Relaxed structures from a DFT study of an O vacancy near the interface of Al2O3 on GaN(0001)

They can include metastable forms and reference structures, such as a clean host or a free molecule. Learned potentials proposed many of the starting structures, and made any amorphous part.

A periodic cell (Al104Ga150H8N150O157, charge +2), relaxed in HSE06:
569
Lattice="11.037 11.47 0 -11.92 11.47 0 -0.3313 -0.3754 23.6772" pbc="T T T"
N -3.616 5.498 0.036
N 0.799 10.089 0.038
N -4.056 16.974 0.048
N 0.359 21.568 0.047
N 2.539 4.02 0.065
N -0.516 4.786 0.098
N -4.517 8.558 0.149
N -3.169 13.929 0.119
N 8.299 13.926 0.122
N 2.082 15.48 0.092
N -0.964 16.264 0.134
N 0.343 1.693 0.195
N 4.749 6.274 0.173
N 6.963 8.558 0.161
N -7.574 9.37 0.186
N 3.902 9.364 0.186
N -5.377 11.647 0.237
N 6.097 11.643 0.243
N -0.106 13.162 0.202
N 4.308 17.739 0.162
N 1.685 7.069 0.262
N -1.434 7.834 0.305
N -2.324 10.891 0.288
N 9.162 10.894 0.295
N 1.242 18.539 0.263
N -1.87 19.311 0.296
Ga -8.927 10.638 0.745
Ga 2.544 10.628 0.744
Ga -6.753 12.962 0.675
Ga 4.715 12.956 0.673
Ga -9.755 13.679 0.689
Ga 1.714 13.668 0.71
Ga -4.557 15.212 0.677
Ga 6.913 15.212 0.672
Ga -0.998 3.017 0.761
Ga 1.226 5.246 0.788
Ga -1.896 5.998 0.789
Ga -4.921 6.753 0.765
Ga 3.479 7.576 0.827
Ga 0.342 8.36 0.837
Ga -5.809 9.832 0.825
Ga 5.664 9.829 0.831
Ga -0.512 11.338 0.797
Ga -1.441 14.486 0.78
Ga -7.603 15.947 0.752
Ga 3.87 15.946 0.751
Ga 0.782 16.721 0.812
Ga -2.342 17.483 0.81
Ga -5.365 18.223 0.777
Ga 3.042 19.048 0.817
Ga -0.096 19.836 0.844
Ga -0.947 22.817 0.809
Ga -2.797 9.086 0.886
Ga 8.687 9.088 0.891
Ga -3.616 12.205 0.855
Ga 7.858 12.202 0.86
N 2.112 2.208 2.666
N -0.978 2.976 2.716
N 4.307 4.498 2.72
N 1.225 5.267 2.738
N -1.87 6.014 2.744
N -4.953 6.79 2.728
N 6.525 6.792 2.744
N -8.94 10.628 2.709
N 2.539 10.624 2.715
N -0.528 11.378 2.742
N -6.736 12.918 2.667
N 4.739 12.915 2.668
N 1.666 13.677 2.68
N -1.421 14.451 2.733
N -4.524 15.206 2.683
N 6.949 15.201 2.673
N 3.86 15.965 2.715
N 3.435 7.567 2.769
N 0.35 8.334 2.775
N -2.762 9.095 2.809
N 8.718 9.093 2.817
N -5.834 9.858 2.762
N 5.643 9.855 2.773
N 10.952 11.378 2.75
N -3.634 12.168 2.783
N 7.843 12.162 2.788
N 0.78 16.739 2.755
N -2.313 17.494 2.765
N 2.991 19.037 2.756
N -0.094 19.806 2.78
Ga 2.545 3.98 3.35
Ga -8.49 12.412 3.337
Ga 2.984 12.41 3.34
Ga -6.28 14.689 3.332
Ga 5.193 14.691 3.327
Ga 0.353 1.705 3.353
Ga -0.541 4.753 3.376
Ga -3.641 5.502 3.351
Ga 4.759 6.277 3.366
Ga 1.667 7.045 3.391
Ga -1.428 7.802 3.379
Ga -4.529 8.57 3.401
Ga 6.953 8.571 3.412
Ga -7.612 9.361 3.369
Ga 3.865 9.361 3.38
Ga 0.79 10.117 3.399
Ga -2.304 10.886 3.396
Ga 9.178 10.884 3.403
Ga -5.415 11.657 3.365
Ga 6.061 11.657 3.369
Ga -0.094 13.171 3.36
Ga -3.197 13.959 3.375
Ga 8.283 13.961 3.361
Ga 2.102 15.452 3.361
Ga -0.985 16.227 3.396
Ga -4.084 16.975 3.368
Ga 4.317 17.748 3.355
Ga 1.228 18.52 3.398
Ga -1.867 19.278 3.404
Ga 0.355 21.587 3.405
N 0.341 1.693 5.316
N 2.532 3.981 5.313
N -0.544 4.749 5.333
N -3.637 5.516 5.308
N 4.75 6.293 5.336
N -1.429 7.804 5.333
N -4.522 8.585 5.346
N -7.62 9.355 5.323
N 3.861 9.358 5.346
N 0.775 10.109 5.348
N -2.303 10.881 5.347
N -5.41 11.649 5.317
N 6.068 11.648 5.328
N -8.503 12.404 5.301
N 2.97 12.408 5.304
N -0.106 13.165 5.321
N -3.19 13.944 5.336
N 8.292 13.943 5.321
N -6.282 14.694 5.299
N 5.191 14.696 5.291
N 2.086 15.457 5.324
N -4.085 16.994 5.33
N 4.308 17.76 5.312
N 1.655 7.041 5.35
N 6.959 8.585 5.366
N 9.179 10.872 5.357
N -0.993 16.225 5.356
N 1.213 18.514 5.35
N -1.871 19.28 5.365
N 0.338 21.574 5.351
Ga 4.303 4.49 5.916
Ga -4.956 6.792 5.943
Ga 7.847 12.155 5.945
Ga -6.741 12.912 5.942
Ga 4.733 12.922 5.935
Ga 6.955 15.209 5.939
Ga 3.862 15.971 5.922
Ga 2.984 19.038 5.95
Ga -0.091 -0.084 5.987
Ga 2.098 2.198 5.965
Ga -0.977 2.965 5.969
Ga 1.214 5.25 5.972
Ga -1.876 6.021 5.958
Ga 6.522 6.799 5.966
Ga 3.417 7.568 5.954
Ga 0.325 8.323 5.969
Ga -2.744 9.089 5.965
Ga 8.732 9.091 5.996
Ga -5.853 9.866 5.956
Ga 5.634 9.866 5.965
Ga -8.938 10.627 5.973
Ga 2.53 10.636 5.968
Ga -0.542 11.389 5.989
Ga -3.642 12.15 5.957
Ga 1.649 13.676 5.968
Ga -1.421 14.435 5.981
Ga -4.522 15.211 5.956
Ga 0.771 16.734 5.99
Ga -2.325 17.495 5.983
Ga -0.104 19.793 5.992
N 2.09 2.197 7.929
N -0.969 2.954 7.934
N -4.081 3.736 7.894
N 4.295 4.498 7.868
N -1.88 6.015 7.914
N -4.949 6.806 7.89
N 6.513 6.821 7.938
N -8.065 7.571 7.904
N 3.401 7.578 7.939
N 0.318 8.316 7.928
N -2.729 9.088 7.918
N -5.861 9.874 7.907
N 5.634 9.87 7.94
N -8.954 10.621 7.926
N 2.514 10.636 7.93
N -12.002 11.37 7.948
N -3.643 12.14 7.914
N 7.854 12.142 7.899
N -6.757 12.912 7.892
N 4.717 12.921 7.887
N 1.636 13.675 7.934
N -1.415 14.425 7.948
N -4.52 15.222 7.915
N 3.853 15.979 7.872
N -2.347 17.494 7.95
N 1.204 5.245 7.95
N 8.732 9.086 7.972
N -0.531 11.377 7.951
N 0.751 16.735 7.969
N -0.112 19.783 7.954
Ga -2.751 2.458 8.52
Ga 2.554 3.968 8.545
Ga -3.646 5.522 8.547
Ga -6.721 6.299 8.482
Ga 4.742 6.27 8.457
Ga 1.612 7.039 8.525
Ga -4.513 8.608 8.504
Ga -7.626 9.356 8.545
Ga 3.85 9.393 8.505
Ga -5.422 11.662 8.55
Ga 6.075 11.689 8.508
Ga -3.198 13.921 8.532
Ga -6.297 14.69 8.49
Ga 5.179 14.708 8.488
Ga 2.107 15.453 8.536
Ga 0.342 1.672 8.608
Ga -0.585 4.745 8.582
Ga -1.438 7.784 8.581
Ga 6.962 8.604 8.579
Ga -10.693 10.084 8.613
Ga 0.763 10.08 8.604
Ga -2.304 10.875 8.567
Ga 9.19 10.889 8.571
Ga -8.51 12.394 8.577
Ga 2.961 12.418 8.568
Ga -0.108 13.141 8.627
Ga -1.038 16.219 8.582
Ga -4.112 17.001 8.589
Ga 1.226 18.528 8.575
Ga -1.864 19.258 8.594
N -6.704 6.311 10.407
N 4.7 6.295 10.42
N -4.499 8.648 10.437
N 6.058 11.736 10.442
N -6.297 14.713 10.411
N 5.168 14.719 10.429
N -2.752 2.459 10.458
N 2.59 3.968 10.514
N -3.671 5.516 10.511
N 1.639 7.023 10.541
N -1.427 7.744 10.536
N -7.637 9.36 10.494
N 3.834 9.392 10.508
N -2.284 10.878 10.515
N 9.217 10.895 10.525
N -5.449 11.702 10.504
N -8.537 12.388 10.534
N 2.943 12.415 10.534
N -3.198 13.931 10.467
N 2.126 15.454 10.502
N 0.339 1.645 10.598
N -0.599 4.744 10.561
N 6.955 8.65 10.613
N -10.681 10.022 10.587
N 0.778 10.008 10.572
N -0.111 13.108 10.636
N -1.091 16.229 10.571
N -4.199 17.04 10.595
N 1.245 18.504 10.565
N -1.865 19.227 10.564
Ga 3.402 7.593 10.773
Ga -4.102 3.714 11.044
Ga 5.601 9.995 11.047
Ga 3.91 16.029 11.048
Ga 0.752 16.7 11
Ga -1.015 2.927 11.115
Ga 1.218 5.204 11.056
Ga -4.967 6.854 11.058
Ga 6.368 6.883 11.138
Ga -7.99 7.57 11.102
Ga -2.724 9.099 11.087
Ga 8.8 9.132 11.101
Ga -5.849 9.898 11.052
Ga 4.714 12.98 11.091
Ga -1.471 14.399 11.137
Ga -4.553 15.174 11.059
Ga -7.56 15.967 11.084
Ga 2.11 2.203 11.205
Ga -8.935 10.612 11.221
Ga 2.484 10.642 11.191
Ga -3.657 12.139 11.156
Ga 7.84 12.159 11.154
Ga -6.787 12.978 11.151
Ga 1.654 13.704 11.215
Ga -1.953 6.009 11.278
Ga 0.297 8.231 11.285
Ga -11.974 11.305 11.272
Ga -0.543 11.265 11.28
Ga -2.442 17.507 11.262
Ga -0.098 19.714 11.251
H -3.603 12.107 12.695
H 7.851 12.095 12.695
O -4.876 7.334 12.828
O 5.3 10.391 12.847
O 0.624 16.55 12.833
O 1.174 5.039 12.873
O -7.581 7.422 12.901
O 5.409 7.491 12.872
O -2.409 8.937 12.912
O -6.107 9.907 12.874
O -7.149 13.464 12.896
O -4.576 14.795 12.87
O 6.835 14.773 12.863
O 4.295 16.149 12.901
O -6.92 16.278 12.87
O -2.725 20.541 12.938
O 1.803 2.426 13.044
O -1.109 2.958 13.036
O 4.436 13.208 12.966
O -2.47 6.093 13.124
O -0.286 10.692 13.075
O -11.64 10.838 13.089
O -8.861 10.847 13.115
O 2.512 10.935 13.053
O 1.405 14.007 13.07
O -1.539 14.476 13.074
O 0.243 7.837 13.171
O -3.04 17.691 13.163
O -0.192 19.387 13.197
Al -3.318 7.631 13.658
Al -6.28 14.744 13.741
Al 5.156 14.725 13.746
Al -2.755 2.886 13.848
Al 0.465 3.62 13.753
Al 4.52 6.221 13.808
Al -6.154 8.287 13.807
Al 4.08 11.532 13.8
Al 0.02 15.113 13.778
Al 5.481 8.987 13.857
Al -7.252 10.781 13.93
Al -3.197 14.315 13.89
Al 3.588 17.453 13.945
Al -3.399 19.271 13.861
Al 1.007 6.413 14.047
Al 0.392 17.881 13.96
Al -0.906 9.14 14.052
Al -1.164 20.857 14.055
O 2.839 6.589 14.166
Al 1.091 11.111 14.239
Al -10.267 11.289 14.324
Al -9.076 13.943 14.503
Al 2.302 13.968 14.62
O -0.362 5.075 14.665
O 7.061 8.584 14.717
O -3.248 12.742 14.734
O 8.216 12.805 14.763
O -0.776 16.707 14.793
O 1.977 17.66 14.781
Al -2.076 5.684 14.898
O -4.493 8.568 14.854
O -7.194 9.339 14.98
O 4.335 9.448 15.016
O -6.413 11.916 14.972
O -7.756 15.062 14.955
O 3.634 15.115 15.003
Al -2.629 17.152 14.976
O -2.586 4.002 15.146
O -6.341 6.763 15.055
O -1.824 7.6 15.057
O 5.174 11.938 15.106
O 2.746 12.307 15.121
O 0.428 0.861 15.194
O 0.755 9.634 15.198
O -1.994 10.209 15.223
O 9.495 10.281 15.228
O -8.913 12.308 15.241
O 0.025 12.255 15.158
O -5.24 14.392 15.213
O -2.952 15.438 15.187
O -2.204 19.061 15.164
O 0.314 21.216 15.238
O 1.366 3.245 15.337
Al -1.742 11.935 15.341
O 6.147 14.459 15.256
Al 9.729 12.034 15.393
O 0.822 14.666 15.394
O 4.921 6.557 15.495
Al -4.897 12.58 15.564
Al 6.632 12.685 15.647
O -4.419 17.372 15.641
O -3.85 5.965 15.794
O 1.161 6.411 15.944
Al -3.494 9.611 15.917
Al 2.972 6.597 16.048
Al 8.037 9.648 15.986
Al -4.955 7.302 16.149
Al 6.485 7.249 16.208
Al -4.019 4.233 16.299
Al -4.464 15.625 16.314
Al 0.135 5.034 16.402
O -4.23 11.055 16.517
Al -7.43 12.33 16.48
Al 4.14 12.356 16.55
Al 1.948 17.954 16.534
O 7.296 11.074 16.592
Al -0.609 16.463 16.603
Al 0.668 2.047 16.652
Al -7.412 9.139 16.676
Al 4.134 9.241 16.704
Al 0.153 13.419 16.657
Al -7.554 15.467 16.684
Al 3.929 15.461 16.743
O -1.133 1.556 16.831
O -8.932 8.223 16.837
O 2.693 8.221 16.792
Al 1.082 9.073 16.823
O -1.588 12.866 16.817
O -1.423 5.829 16.913
O -2.209 17.237 16.934
O 0.276 17.893 16.902
Al 0.551 20.66 16.895
Al -1.829 7.562 16.953
O -3.929 19.687 17.013
O -3.451 8.286 17.084
Al -2.246 19.027 17.084
O -5.764 12.866 17.173
O 3.23 5.262 17.283
O -6.15 8.031 17.348
O 5.788 12.938 17.266
O -8.072 13.872 17.277
O 3.408 13.857 17.292
O 5.411 8.16 17.392
O -0.579 8.747 17.4
O -7.516 10.753 17.432
O -5.969 15.953 17.38
O 5.497 15.999 17.397
O 2.796 16.694 17.423
O -1.136 20.383 17.427
O 0.163 3.66 17.509
O 4.011 10.817 17.502
O -0.509 14.977 17.53
O -2.914 3.882 17.745
O -3.407 15.242 17.783
Al -1.928 2.491 18.05
Al -4.759 11.803 18.048
Al -2.328 13.893 18.022
Al 6.746 11.82 18.12
O 1.093 12.842 18.076
O -10.4 12.889 18.122
O 1.582 9.842 18.429
O -9.925 9.89 18.483
Al -2.35 5.369 18.685
O -3.401 12.608 18.727
Al -2.852 16.775 18.704
O 8.085 12.672 18.774
O -1.786 7.185 18.97
Al -1.172 9.284 19.037
Al -8.551 13.827 18.981
Al 2.879 13.805 18.99
O -2.212 18.64 18.952
Al -6.41 7.677 19.074
Al 5.082 7.705 19.086
Al -1.606 20.836 19.108
Al 2.915 5.38 19.228
O -5.558 10.766 19.223
O -0.616 11.002 19.221
Al 1.106 11.434 19.172
Al -10.359 11.493 19.219
Al -6.019 16.107 19.204
Al 5.468 16.12 19.234
O 2.199 3.716 19.329
O 4.648 6.023 19.342
O 1.606 6.663 19.302
O -2.763 10.081 19.349
O 8.698 10.116 19.326
Al -7.381 10.658 19.347
O 5.931 10.794 19.288
O 1.684 15.141 19.338
O -1.054 22.535 19.315
Al 0.367 3.502 19.362
O -6.832 6.013 19.435
O -7.74 8.818 19.394
O 3.747 8.829 19.421
Al 4.107 10.671 19.402
Al -0.139 14.925 19.414
Al 2.487 16.787 19.385
O -0.883 2.241 19.478
O -0.767 4.947 19.522
O -1.34 13.627 19.509
O -1.21 16.41 19.461
O 1.235 18.117 19.454
Al 1.93 8.453 19.617
O -8.503 12.094 19.589
O 2.95 12.083 19.608
Al 1.495 19.924 19.646
O -3.907 5.194 19.704
Al -2.046 11.93 19.671
Al 9.458 12.025 19.703
O -7.057 14.727 19.684
O 4.368 14.751 19.684
O -4.375 16.668 19.706
Al -0.22 6.675 19.833
Al -0.635 18.127 19.805
O -4.981 8.089 19.938
Al -4.342 9.67 19.856
Al 7.144 9.682 19.889
O 6.514 8.098 19.957
O 0.1 8.51 20.069
O -0.337 19.969 20.053
O -10.325 11.209 21.139
O 1.13 11.173 21.11
O 0.574 3.628 21.291
O 3.035 5.199 21.263
O -7.501 10.624 21.309
O 3.962 10.623 21.332
O 0.097 15.096 21.322
O 2.605 16.599 21.303
O 2.032 8.628 21.443
O -2.59 12.085 21.403
O 8.895 12.112 21.419
O -5.168 13.57 21.366
O 6.29 13.562 21.354
O -9.445 8.666 21.46
O -8.495 13.776 21.544
O -6.117 16.267 21.525
O 5.374 16.25 21.516
O -1.137 17.796 21.549
O -2.509 3.848 21.59
Al -3.86 5.132 21.643
O -0.686 6.34 21.571
O -4.225 9.753 21.625
O 7.276 9.753 21.649
O 2.954 13.757 21.553
Al -6.659 14.421 21.564
Al 4.799 14.415 21.569
O -2.949 15.331 21.592
O -3.453 6.924 21.73
O 4.832 7.649 21.734
O -6.655 7.651 21.736
Al -8.739 11.945 21.678
Al 2.702 11.928 21.678
Al -4.313 16.603 21.661
O -3.887 18.393 21.733
O -1.869 20.747 21.743
Al 2.267 3.685 21.84
O -1.44 9.262 21.767
Al 0.469 9.582 21.759
Al 0.047 21.086 21.782
Al -0.854 4.519 21.871
Al -4.846 8.07 21.889
Al 6.64 8.068 21.904
Al -3.555 13.601 21.908
Al 7.9 13.612 21.918
Al 1.794 15.114 21.884
Al -1.309 15.999 21.928
Al 4.465 5.907 21.986
Al -7.818 9.013 22.009
Al 3.649 8.996 22.006
Al 4.04 17.37 21.975
Al -2.708 10.471 22.147
Al -2.281 19.005 22.149
Al -1.851 7.532 22.16
Al 8.787 10.488 22.157
H -0.01 1.294 22.854
H 1.353 6.724 22.921
H -5.669 11.243 22.896
H 5.804 11.237 22.902
H -0.462 12.77 22.861
H 0.901 18.188 22.922
N -8.818 11.992 23.65
N 2.644 11.984 23.654
N -6.651 14.345 23.659
N 4.815 14.34 23.653
